Relaxed point defects in AlBO3 (C2/c)

Each is one defect in a periodic cell, named by the atoms that it adds and removes. Nearby atoms may have rearranged, and its site needn't be the most stable one. Unless it was free, the lattice is the bulk crystal's, which may come from another functional.

One Al vacancy (Al27B28O84, net moment 0.7 μB), relaxed in r2SCAN:
139
Lattice="2.2789 3.9828 8.9016 -9.4431 0 4.3515 16.9322 -7.9655 0.1588" pbc="T T T"
O 9.612 -4.479 0.54
O 13.605 -6.121 0.713
B 6.606 -3.31 0.943
Al 4.018 -1.666 1.119
Al -0.242 -0.81 1.116
B 14.065 -7.277 1.438
O 11.308 -6.119 1.741
O 15.556 -7.241 1.761
O 6.84 -4.525 1.809
O 2.608 -0.517 1.806
O 13.355 -7.434 2.788
O 9.086 -3.441 2.784
O 4.634 -1.827 2.832
O 0.408 -0.73 2.845
O 8.878 -5.795 2.894
O 4.634 -4.732 2.85
O 13.112 -4.687 2.95
B 6.126 -4.72 3.123
B 1.886 -0.685 3.15
Al -0.723 -2.336 3.342
Al -0.747 0.794 3.345
Al 11.966 -6.319 3.441
Al 3.516 -3.172 3.352
Al 7.591 -2.221 3.423
B -3.34 -0.66 3.509
B 9.337 -4.641 3.615
B 5.157 -0.674 3.562
O -1.862 -0.706 3.828
O 6.585 -5.847 3.893
O 2.379 -4.688 3.855
O 10.817 -4.691 3.933
O 2.364 -1.832 3.884
O 15.053 -5.789 3.998
O 6.352 -3.538 3.978
O 2.119 0.497 4.036
O 10.585 -7.452 4.104
O -4.068 -0.493 4.841
O 4.437 -0.508 4.937
O 8.594 -4.518 4.998
O -0.07 -2.141 5.048
O 8.379 -7.254 5.128
O 12.622 -6.122 5.14
O 4.231 -3.236 5.088
O -0.092 0.712 5.073
O 12.6 -3.241 5.163
B 5.692 -3.431 5.276
O 7.939 -2.252 5.335
B -7.066 0.67 5.284
B 1.384 0.668 5.377
Al 7.242 -5.704 5.619
Al 3.015 -4.776 5.584
Al 11.47 -4.779 5.647
Al 3.038 -1.593 5.572
Al -1.234 -0.795 5.566
Al 15.674 -5.653 5.733
B -3.841 0.697 5.724
B 0.394 -3.285 5.775
B 4.698 0.715 5.779
O 6.546 -2.251 5.897
B 8.795 -3.431 5.96
O -2.378 -2.168 6.028
O -2.36 0.746 6.039
O 1.888 -3.248 6.071
O 10.256 -3.236 6.143
O 1.863 1.819 6.096
O 10.319 -6.135 6.164
O 5.893 -4.516 6.239
O 14.32 -4.471 6.339
O 1.618 -0.517 6.251
O -4.589 0.533 7.038
O 3.902 0.515 7.14
O 7.904 -5.851 7.343
O 8.131 -3.54 7.256
O 3.692 -1.825 7.262
O -0.594 -0.749 7.319
O -0.59 2.147 7.267
O 12.104 -4.669 7.367
O 12.134 -1.811 7.354
O 7.929 -0.735 7.461
B 5.149 -4.638 7.625
B 0.89 -0.672 7.6
B 13.591 -4.629 7.684
B 9.333 -0.682 7.661
Al 6.823 0.723 7.726
Al -5.959 1.64 7.708
Al 2.523 -3.16 7.793
Al 6.895 -2.226 7.811
Al 2.522 1.633 7.798
Al 10.983 -3.168 7.872
Al -1.777 0.729 7.862
B 4.156 -0.67 7.988
B 8.36 -4.723 8.112
B 16.829 -4.671 8.146
O -2.884 -0.726 8.121
O -2.882 2.189 8.244
O 1.353 -1.827 8.324
O 5.638 -0.752 8.268
O 1.387 3.244 8.29
O 9.85 -4.733 8.374
O 5.4 -3.435 8.448
O 9.861 -1.832 8.39
O 1.145 0.514 8.45
O 13.835 -3.444 8.561
O 3.429 -0.511 9.34
O -0.825 3.498 9.315
O 7.644 -4.541 9.429
O -5.302 1.838 9.394
O 7.402 0.724 9.542
O -1.023 0.897 9.479
O 3.193 1.826 9.497
O 11.638 -3.248 9.602
O 7.419 -2.188 9.558
B 4.654 -3.281 9.811
B 0.35 0.716 9.809
B 13.119 -3.289 9.918
Al 2.015 -1.59 10.012
Al 6.277 -0.802 10.02
Al -2.201 2.302 9.97
Al 10.506 -4.788 10.089
Al 10.513 -1.646 10.081
B 3.668 0.675 10.217
B 7.88 -3.333 10.28
O 5.119 -2.143 10.545
O 5.139 0.715 10.523
O -3.374 0.896 10.461
O 0.912 1.836 10.55
O 9.37 -3.283 10.578
O 0.61 -0.511 10.644
O -3.57 3.503 10.63
O 7.157 -3.483 11.613
O 2.936 0.514 11.564
O -1.521 2.178 11.69
O -5.778 3.253 11.656
B -4.29 3.301 11.96
Al 10.024 -3.198 12.294
Al 5.787 -2.33 12.254
B 3.169 -0.666 12.442
O -3.809 2.154 12.68
O 0.193 0.521 12.888
